Relaxed surfaces of RbNb5O13 (Pbcm)

Miller indices refer to the conventional cell with roughly a = 5.7 Å, b = 10.8 Å, c = 17.0 Å. A slab's termination, or an adsorbate's site, needn't be the most stable one. Unless it was free, the lattice is the bulk crystal's, which may come from another functional.

A (102) slab (60 Nb, 156 O and 12 Rb atoms), relaxed in r2SCAN:
228
Lattice="10.7871 0 0 0 20.4807 0 0 0 31.8111" pbc="T T F"
O 10.186 4.649 7.556
O 5.995 14.89 7.556
O 7.161 5.08 8.126
O 9.019 15.32 8.126
O 8.591 2.425 8.184
O 7.59 12.665 8.184
Nb 9.034 4.046 8.682
Nb 7.147 14.286 8.682
O 4.345 6.282 9.061
O 1.049 16.522 9.061
O 4.819 3.482 9.41
Nb 5.929 5.118 9.409
O 0.575 13.723 9.41
Nb 10.251 15.358 9.409
O 0.793 7.182 9.581
O 4.6 17.422 9.581
Nb 2.587 6.354 9.877
Nb 2.806 16.594 9.877
Rb 7.143 1.087 9.981
O 2.384 4.587 9.973
Rb 9.038 11.328 9.981
O 3.01 14.827 9.973
O 10.378 3.267 10.281
O 9.296 5.572 10.312
O 5.803 13.508 10.281
O 6.885 15.812 10.312
O 8.683 8.467 10.409
O 7.498 18.707 10.409
O 7.311 3.936 10.494
O 5.814 9.033 10.549
O 8.87 14.176 10.494
O 10.367 19.273 10.549
O 6.663 6.336 10.71
O 9.518 16.577 10.71
Nb 10.045 7.227 10.754
Nb 6.136 17.467 10.754
Nb 3.862 3.33 11.043
Nb 1.532 13.57 11.043
O 2.771 7.133 11.508
Nb 6.952 8.144 11.488
O 2.623 17.373 11.508
Nb 9.229 18.384 11.488
O 2.177 2.547 11.585
O 3.217 12.787 11.585
Nb 0.412 3.347 11.846
O 4.402 4.925 11.755
Nb 4.982 13.588 11.846
O 0.992 15.165 11.755
O 5.064 2.205 11.892
Nb 8.053 4.959 11.947
O 0.33 12.445 11.892
Nb 8.127 15.2 11.947
O 0.931 5.266 12.056
Rb 3.595 9.894 12.059
O 4.463 15.507 12.056
Rb 1.799 20.135 12.059
O 0.225 7.889 12.228
O 5.169 18.129 12.228
O 8.55 6.754 12.388
O 7.63 16.994 12.388
O 10.507 1.684 12.632
O 5.673 11.924 12.632
O 9.51 4.151 12.859
O 5.687 7.25 12.948
O 7.269 9.499 12.901
O 6.67 14.391 12.859
O 10.494 17.491 12.948
O 8.911 19.74 12.901
O 7.678 1.801 12.975
O 8.503 12.041 12.975
O 6.58 4.484 13.097
O 9.601 14.724 13.097
Nb 1.452 6.707 13.219
Nb 3.942 16.947 13.219
Nb 4.976 5.702 13.584
Nb 0.418 15.942 13.584
Nb 6.014 2.302 13.744
Nb 10.167 12.542 13.744
Nb 9.226 0.892 13.79
Nb 6.955 11.132 13.79
O 3.161 6.129 13.991
O 2.233 16.369 13.991
O 4.229 3.461 14.106
O 1.164 13.701 14.106
O 5.329 0.664 14.222
O 1.137 3.533 14.205
O 1.823 8.546 14.162
O 0.065 10.905 14.222
O 4.256 13.773 14.205
O 3.571 18.786 14.162
O 2.668 1.06 14.367
O 2.725 11.3 14.367
O 0.269 6.086 14.507
O 5.124 16.326 14.507
Rb 8.87 8.034 14.896
Rb 7.311 18.274 14.896
O 10.706 0.146 15.003
O 5.475 10.387 15.003
O 9.442 2.572 15.148
Nb 2.683 2.875 15.063
Nb 10.157 4.35 15.123
O 6.738 12.812 15.148
Nb 2.71 13.115 15.063
Nb 6.024 14.591 15.123
Nb 1.571 10.012 15.243
Nb 3.823 20.252 15.243
O 8.043 0.468 15.328
O 5.648 5.645 15.35
O 8.138 10.708 15.328
O 10.533 15.886 15.35
O 6.711 2.919 15.388
O 8.489 5.214 15.353
O 9.469 13.16 15.388
O 7.692 15.455 15.353
O 4.076 1.68 16.423
O 1.318 11.921 16.423
O 2.744 4.132 16.483
O 0.254 9.194 16.461
O 3.095 9.626 16.458
O 2.65 14.372 16.483
O 5.139 19.435 16.461
O 2.298 19.866 16.458
Nb 6.965 4.828 16.568
Nb 9.216 15.068 16.568
Nb 0.63 0.249 16.689
Nb 8.104 1.725 16.749
O 1.345 2.028 16.663
Nb 4.764 10.49 16.689
Nb 8.077 11.965 16.749
O 4.049 12.268 16.663
O 0.081 4.453 16.808
O 5.312 14.693 16.808
Rb 3.477 6.806 16.915
Rb 1.917 17.046 16.915
O 5.663 8.754 17.304
O 10.518 18.994 17.304
O 8.119 3.54 17.444
O 8.062 13.78 17.444
O 9.65 1.067 17.606
O 5.458 3.935 17.589
O 7.216 6.294 17.649
O 6.531 11.307 17.606
O 10.722 14.176 17.589
O 8.964 16.534 17.649
O 6.558 1.139 17.706
O 9.623 11.379 17.706
O 8.555 8.711 17.82
O 7.626 18.951 17.82
Nb 1.561 3.708 18.021
Nb 3.833 13.948 18.021
Nb 4.773 2.298 18.067
Nb 0.62 12.538 18.067
Nb 10.369 9.138 18.227
Nb 5.812 19.379 18.227
Nb 6.845 8.133 18.592
Nb 9.336 18.373 18.592
O 4.207 0.115 18.714
O 1.187 10.356 18.714
O 3.109 2.799 18.836
O 2.284 13.039 18.836
O 1.876 5.34 18.91
O 0.294 7.589 18.863
O 3.518 15.581 18.91
O 5.1 17.83 18.863
O 1.277 0.449 18.952
O 4.117 10.689 18.952
O 0.28 2.916 19.179
O 5.114 13.156 19.179
O 3.157 8.086 19.424
O 2.237 18.326 19.424
O 5.618 6.951 19.583
O 10.562 17.191 19.583
Rb 8.988 4.945 19.752
O 6.325 9.573 19.756
Rb 7.192 15.186 19.752
O 9.856 19.814 19.756
O 5.723 2.394 19.919
Nb 2.66 9.881 19.864
O 10.457 12.635 19.919
Nb 2.734 20.121 19.864
Nb 10.375 1.252 19.965
Nb 5.806 11.493 19.965
O 9.795 9.915 20.056
O 6.386 20.155 20.056
O 8.61 2.053 20.226
O 7.57 12.293 20.226
Nb 1.558 6.696 20.323
O 8.164 7.707 20.303
Nb 3.835 16.936 20.323
O 8.016 17.947 20.303
Nb 6.926 1.269 20.769
Nb 9.255 11.51 20.769
Nb 4.651 7.613 21.057
O 1.27 8.504 21.101
Nb 0.742 17.853 21.057
O 4.124 18.744 21.101
O 3.477 0.664 21.318
O 0.42 5.807 21.262
O 1.917 10.904 21.318
O 4.973 16.047 21.262
O 3.289 6.373 21.402
O 2.104 16.613 21.402
O 0.409 1.332 21.53
O 3.903 9.268 21.499
O 4.985 11.573 21.53
O 1.491 19.508 21.499
O 8.403 0.013 21.838
Rb 3.645 3.512 21.83
O 7.777 10.253 21.838
Rb 1.749 13.753 21.83
Nb 7.981 8.486 21.934
Nb 8.2 18.727 21.934
O 6.187 7.658 22.23
O 9.994 17.898 22.23
O 5.968 1.117 22.401
Nb 0.536 9.722 22.402
O 10.213 11.358 22.401
Nb 4.858 19.962 22.402
O 9.739 8.558 22.75
O 6.442 18.799 22.75
Nb 1.754 0.553 23.129
Nb 3.64 10.794 23.129
O 2.196 2.175 23.627
O 3.197 12.415 23.627
O 1.768 9.76 23.685
O 3.626 20.001 23.685
O 4.792 10.191 24.255
O 0.602 20.431 24.255

A (100) slab (40 Nb, 104 O and 8 Rb atoms), relaxed in r2SCAN with the first 60 atoms held:
152
Lattice="10.7871 0 0 0 17.0104 0 0 0 26.308" pbc="T T F"
O 4.072 0.216 11.122
O 3.761 4.253 11.1
O 4.072 8.289 11.122
O 1.322 8.722 11.122
O 1.632 12.758 11.1
O 1.322 16.794 11.122
Nb 3.964 2.333 11.216
Nb 3.964 6.173 11.216
Nb 1.43 10.838 11.216
Nb 1.43 14.678 11.216
Nb 8.09 0 11.299
Nb 8.09 8.505 11.299
Rb 7.262 4.253 11.97
Rb 8.919 12.758 11.97
Nb 0.699 1.275 12.183
Nb 0.699 7.231 12.183
Nb 4.695 9.78 12.183
Nb 4.695 15.736 12.183
O 9.628 0.053 12.413
O 2.34 2.131 12.401
O 2.34 6.374 12.401
O 9.628 8.452 12.413
O 6.552 8.558 12.413
O 3.053 10.636 12.401
O 3.053 14.879 12.401
O 6.552 16.957 12.413
O 5.181 2.271 12.655
O 5.181 6.234 12.655
O 0.213 10.776 12.655
O 0.213 14.739 12.655
O 10.574 2.271 13.653
O 10.574 6.234 13.653
O 5.606 10.776 13.653
O 5.606 14.739 13.653
O 4.235 0.053 13.895
O 7.734 2.131 13.907
O 7.734 6.374 13.907
O 4.235 8.452 13.895
O 1.159 8.558 13.895
O 8.447 10.636 13.907
O 8.447 14.879 13.907
O 1.159 16.957 13.895
Nb 6.092 1.275 14.125
Nb 6.092 7.231 14.125
Nb 10.089 9.78 14.125
Nb 10.089 15.736 14.125
Rb 1.868 4.253 14.338
Rb 3.525 12.758 14.338
Nb 2.697 0 15.009
Nb 2.697 8.505 15.009
Nb 9.357 2.333 15.092
Nb 9.357 6.173 15.092
Nb 6.823 10.838 15.092
Nb 6.823 14.678 15.092
O 9.465 0.216 15.186
O 9.155 4.253 15.208
O 9.465 8.289 15.186
O 6.716 8.722 15.186
O 7.026 12.758 15.208
O 6.716 16.794 15.186
O 7.545 1.957 8.014
O 10.421 2.584 7.976
O 10.421 5.921 7.976
O 7.545 6.548 8.014
O 8.636 10.462 8.014
O 5.76 11.089 7.976
O 5.76 14.426 7.976
O 8.636 15.054 8.014
O 4.372 0.4 8.332
O 4.372 8.105 8.332
O 1.021 8.905 8.332
O 1.021 16.61 8.332
Rb 1.887 4.253 8.414
Rb 3.507 12.758 8.414
Nb 6.146 1.234 8.941
Nb 6.146 7.272 8.941
Nb 10.034 9.739 8.941
Nb 10.034 15.777 8.941
Nb 2.697 0 9.26
Nb 9.278 2.423 9.252
Nb 9.278 6.083 9.252
Nb 2.697 8.505 9.26
Nb 6.903 10.928 9.252
Nb 6.903 14.588 9.252
O 9.412 0.409 9.582
O 9.412 8.096 9.582
O 6.769 8.914 9.582
O 6.769 16.601 9.582
O 8.817 4.253 9.658
O 7.363 12.758 9.658
O 2.607 1.827 9.787
O 5.233 2.614 9.765
O 5.233 5.891 9.765
O 2.607 6.678 9.787
O 2.786 10.332 9.787
O 0.161 11.12 9.765
O 0.161 14.396 9.765
O 2.786 15.184 9.787
O 7.563 1.719 10.598
O 7.563 6.786 10.598
O 8.618 10.224 10.598
O 8.618 15.292 10.598
O 10.576 2.259 10.87
O 10.576 6.246 10.87
O 5.605 10.765 10.87
O 5.605 14.751 10.87
O 5.182 2.259 15.438
O 5.182 6.246 15.438
O 0.212 10.765 15.438
O 0.212 14.751 15.438
O 2.17 1.719 15.71
O 2.17 6.786 15.71
O 3.224 10.224 15.71
O 3.224 15.292 15.71
O 8.001 1.827 16.521
O 10.626 2.614 16.543
O 10.626 5.891 16.543
O 8.001 6.678 16.521
O 8.18 10.332 16.521
O 5.554 11.12 16.543
O 5.554 14.396 16.543
O 8.18 15.184 16.521
O 3.424 4.253 16.65
O 1.97 12.758 16.65
O 4.018 0.409 16.726
O 4.018 8.096 16.726
O 1.375 8.914 16.726
O 1.375 16.601 16.726
Nb 8.09 0 17.048
Nb 8.09 8.505 17.048
Nb 3.884 2.423 17.056
Nb 3.884 6.083 17.056
Nb 1.51 10.928 17.056
Nb 1.51 14.588 17.056
Nb 0.753 1.234 17.367
Nb 0.753 7.272 17.367
Nb 4.641 9.739 17.367
Nb 4.641 15.777 17.367
Rb 7.28 4.253 17.894
Rb 8.9 12.758 17.894
O 9.766 0.4 17.976
O 9.766 8.105 17.976
O 6.415 8.905 17.976
O 6.415 16.61 17.976
O 2.152 1.957 18.294
O 5.027 2.584 18.332
O 5.027 5.921 18.332
O 2.152 6.548 18.294
O 3.242 10.462 18.294
O 0.366 11.089 18.332
O 0.366 14.426 18.332
O 3.242 15.054 18.294

A (123) slab (80 Nb, 208 O and 16 Rb atoms), relaxed in r2SCAN with the first 152 atoms held:
304
Lattice="15.6992 0 0 -3.2684 20.6776 0 0 0 30.893" pbc="T T F"
O 10.901 1.899 12.311
O 5.753 6.711 12.27
O 10.057 6.818 12.411
O 0.897 9.305 12.466
O -0.067 14.513 12.504
O 0.148 17.453 12.48
Rb 8.974 4.121 12.581
O 5.027 9.468 12.704
Nb 9.165 16.677 12.75
O 11.047 16.787 12.698
O 11.298 19.487 12.693
O 7.282 19.829 12.673
O 5.882 3.939 12.843
Nb -0.864 6.271 12.847
Nb 2.763 9.149 12.786
Nb 8.597 10.677 12.816
O 12.854 6.309 12.852
O 11.704 11.268 12.969
Nb 12.741 17.805 12.979
O -0.221 11.689 13.105
O 7.241 17.046 13.069
O 5.913 1.099 13.222
Rb 11.979 14.03 13.203
O 1.609 1.268 13.272
O 1.113 6.23 13.261
O 7.67 8.726 13.304
Nb 0.505 19.152 13.271
O 2.372 18.908 13.531
O 11.686 8.828 13.631
O 3.097 10.861 13.558
O -1.989 16.337 13.597
O -1.759 19.188 13.599
Nb 3.931 20.479 13.593
O 6.903 11.299 13.669
Nb 11.343 6.929 13.756
Nb 5.021 11.29 13.79
Nb -0.012 15.964 13.782
O 1.97 15.982 13.815
O 8.71 0.866 13.854
Nb 10.692 0.884 13.887
Nb 5.659 5.558 13.879
Nb -0.663 9.919 13.914
O 3.777 5.549 14
O -1.006 8.02 14.039
O 12.669 0.511 14.073
O 7.583 5.987 14.112
Nb 3.481 17.046 14.076
O 9.171 18.337 14.07
O 5.04 18.617 14.139
O 3.01 8.121 14.365
O 9.567 10.618 14.408
O 9.071 15.579 14.397
O 4.767 15.749 14.447
Nb 6.907 18.373 14.398
Rb 14.4 2.818 14.467
O 10.901 5.159 14.564
O 0.171 20.479 14.6
O 14.676 5.58 14.701
Nb 10.37 19.72 14.691
O 13.526 10.539 14.817
Nb 11.544 10.577 14.822
O 4.798 12.908 14.826
Nb 1.516 0.171 14.92
Nb 2.083 6.171 14.853
Nb 7.917 7.699 14.883
O 15.333 0.061 14.971
O 5.653 7.38 14.965
O 0.13 17.697 14.997
O 11.814 18.038 14.976
Rb 1.706 12.727 15.088
O 10.747 2.335 15.165
O 9.784 7.543 15.203
O 7.264 20.072 15.189
O 0.624 10.03 15.259
O 4.928 10.137 15.399
O -0.221 14.949 15.358
O 1.609 4.483 15.494
O 3.49 20.348 15.535
O 5.913 4.59 15.634
O 12.452 7.077 15.69
O 11.489 12.285 15.728
O 11.704 15.225 15.704
Rb 4.831 1.893 15.805
O 0.884 7.24 15.928
O 6.903 14.559 15.922
O 7.154 17.259 15.917
O 3.138 17.601 15.896
Nb 14.319 6.921 16.01
Nb 4.454 8.449 16.04
Nb 5.021 14.449 15.973
O 1.739 1.711 16.067
Nb 10.692 4.043 16.071
O 8.71 4.081 16.076
O 7.56 9.04 16.192
Nb 8.597 15.577 16.202
O 11.334 9.461 16.328
O 3.097 14.818 16.293
Rb 7.836 11.802 16.426
O -1.499 19.549 16.446
O 12.669 4.002 16.485
O 3.526 6.498 16.528
Nb 12.061 16.924 16.495
O 9.896 19.718 16.495
O -1.046 8.633 16.781
O 9.567 14.109 16.82
O -1.772 16.68 16.754
O 9.797 16.96 16.823
Nb -0.212 18.251 16.817
O 7.542 6.6 16.854
O 2.76 9.071 16.893
Nb 7.2 4.701 16.979
Nb 0.878 9.062 17.014
Nb 11.544 13.736 17.006
O -2.173 13.754 17.039
Nb 1.516 3.33 17.103
Nb 10.893 7.691 17.137
O 1.298 19.315 17.078
Nb 3.28 19.334 17.111
O -0.366 3.321 17.224
O 3.439 3.759 17.335
O 10.55 5.792 17.262
Nb -0.663 14.818 17.3
O 5.027 16.109 17.294
O 5.257 18.96 17.296
O 0.897 16.389 17.362
O 14.566 5.894 17.589
O 5.423 8.39 17.632
O 4.928 13.351 17.621
Nb 2.763 16.145 17.622
Rb 10.257 0.59 17.69
O 0.624 13.521 17.671
O 6.758 2.931 17.788
O 11.727 18.251 17.824
O 10.532 3.352 17.924
Nb 6.227 17.493 17.914
Nb 7.4 8.349 18.046
O 9.382 8.311 18.041
O 0.655 10.68 18.05
Nb 13.639 3.943 18.077
Nb 3.773 5.471 18.107
Nb 9.803 18.62 18.143
O 1.51 5.152 18.189
O 11.686 15.469 18.22
O 7.67 15.81 18.2
O 7.921 18.51 18.195
Rb 13.262 10.499 18.312
O 6.604 0.107 18.389
O 5.64 5.315 18.427
O 3.12 17.844 18.413
O 12.179 7.802 18.482
O 0.784 7.909 18.623
O 11.334 12.721 18.581
Rb -1.649 15.712 7.102
O 7.871 1.716 7.915
O 6.806 10.593 8.009
O 12.795 13.598 8.117
O -1.725 18.255 8.272
O 11.791 1.753 8.397
O 4.028 9.809 8.381
O 0.847 20.015 8.394
O 3.261 6.887 8.684
Rb 12.937 6.454 8.945
O 14.958 4.071 9.194
O 14.191 8.915 9.232
Nb 5.675 10.477 9.267
O 10.335 12.386 9.345
O 10.077 6.579 9.438
Nb 3.196 8.443 9.444
Nb 8.235 1.352 9.526
O 1.271 8.756 9.473
O 4.628 12.259 9.508
O 11.509 19.405 9.545
O 7.936 13.909 9.55
O 3.73 20.316 9.597
Nb 12.221 13.013 9.664
Nb -2.303 19.083 9.678
Nb 1.708 20.215 9.847
O 9.842 0.158 9.939
O 9.595 2.727 9.894
Nb 11.312 1.935 10.033
O 5.304 8.497 9.973
O 1.742 0.046 10.218
O 4.906 1.411 10.208
O 12.376 11.083 10.2
O 6.025 18.183 10.224
O 2.355 18.314 10.209
Nb -0.293 9.149 10.438
O -0.067 11.136 10.46
Nb 9.341 13.492 10.48
O 12.152 0.061 10.562
O 12.757 3.107 10.624
O 11.214 14.354 10.566
Nb 14.655 3.221 10.658
Nb 9.788 7.708 10.723
O 7.898 7.834 10.736
O 11.653 8.363 10.714
Nb 4.135 18.474 10.721
Rb 2.405 5.274 10.83
O -1.809 13.236 10.831
O 7.16 2.342 10.908
O 1.008 2.64 10.897
O 6.802 10.329 10.941
O 3.078 10.399 10.941
Nb 3.403 12.163 10.889
Nb 7.421 19.335 10.907
O 14.555 1.106 11.042
O 1.745 13.11 10.957
Nb 10.61 20.107 11.046
O -2.4 17.906 11.152
O 9.039 18.339 11.167
O -0.595 7.288 11.321
O 3.112 7.906 11.394
Nb 2.201 1.461 11.532
Nb -0.139 12.681 11.505
Rb 6.075 14.89 11.48
Nb 6.259 8.424 11.576
O 9.725 9.747 11.628
Nb 12.136 9.959 11.61
O 8.946 15.276 11.641
O 0.537 20.219 11.7
Nb 5.562 2.366 11.842
O 3.614 2.666 11.9
O 4.473 19.895 11.894
O 8.895 12.379 12.039
O 14.881 4.461 12.068
O 13.949 9.681 12.057
O 4.033 17.226 12.08
O 4.617 12.546 12.252
O 1.92 2.074 18.641
O 8.287 4.939 18.836
O 7.355 10.158 18.825
O -0.764 18.071 18.813
O 13.341 2.24 18.854
O 2.922 11.954 18.993
O -1.205 15.402 18.999
Nb 0.975 12.254 19.051
O 2.731 15.078 19.193
Nb 10.1 4.66 19.283
O 12.511 4.873 19.265
Nb 0.277 6.196 19.317
O 10.022 20.021 19.252
Nb 6.676 1.938 19.388
Nb 4.336 13.158 19.361
Rb -2.807 20.407 19.413
O 3.424 6.714 19.499
O 7.132 7.331 19.572
O 9.928 16.958 19.726
O 5.668 17.391 19.741
Nb 8.358 15.19 19.846
O 4.791 1.51 19.936
O 7.681 13.513 19.851
Nb 3.134 2.457 20.004
O 3.458 4.221 19.952
O -0.266 4.291 19.952
O 5.528 11.98 19.996
O -0.623 12.278 19.985
Nb 11.547 15.963 19.986
O 8.345 1.384 20.062
Rb 4.132 9.345 20.063
O 10.583 6.257 20.179
O 14.338 6.786 20.156
Nb 12.448 6.912 20.17
Nb 7.581 11.399 20.235
Nb -0.867 16.823 20.171
O 11.022 0.265 20.327
O 9.479 11.513 20.269
O 10.084 14.559 20.331
Nb 12.895 1.127 20.413
O 6.604 3.484 20.433
Nb 6.829 5.47 20.455
O 9.86 3.536 20.693
O 1.631 13.208 20.685
O 4.795 14.573 20.675
O 0.913 16.983 20.684
O 12.942 17.114 20.669
O 1.233 6.123 20.92
Nb 10.924 12.684 20.86
O 12.641 11.893 20.999
O 12.394 14.462 20.954
Nb 1.56 15.083 21.046
Nb 10.015 1.606 21.229
Nb 5.571 16.214 21.215
O 14.3 0.711 21.343
O -0.462 14.981 21.296
O 7.459 15.892 21.348
O 1.908 2.36 21.385
O 5.265 5.864 21.42
Nb 3.34 6.177 21.449
Nb -1.699 13.267 21.367
O 11.901 2.234 21.548
O 12.159 8.041 21.455
Nb 0.862 4.143 21.626
O 8.045 5.705 21.661
O 7.278 10.549 21.699
Rb 9.299 8.165 21.948
O 3.276 7.733 22.209
O 2.508 4.811 22.512
O 10.445 12.867 22.496
O 2.422 15.282 22.499
O 4.993 17.042 22.621
O 9.441 1.022 22.776
O -0.269 4.026 22.883
O -1.334 12.903 22.978
Rb 4.918 19.586 23.791
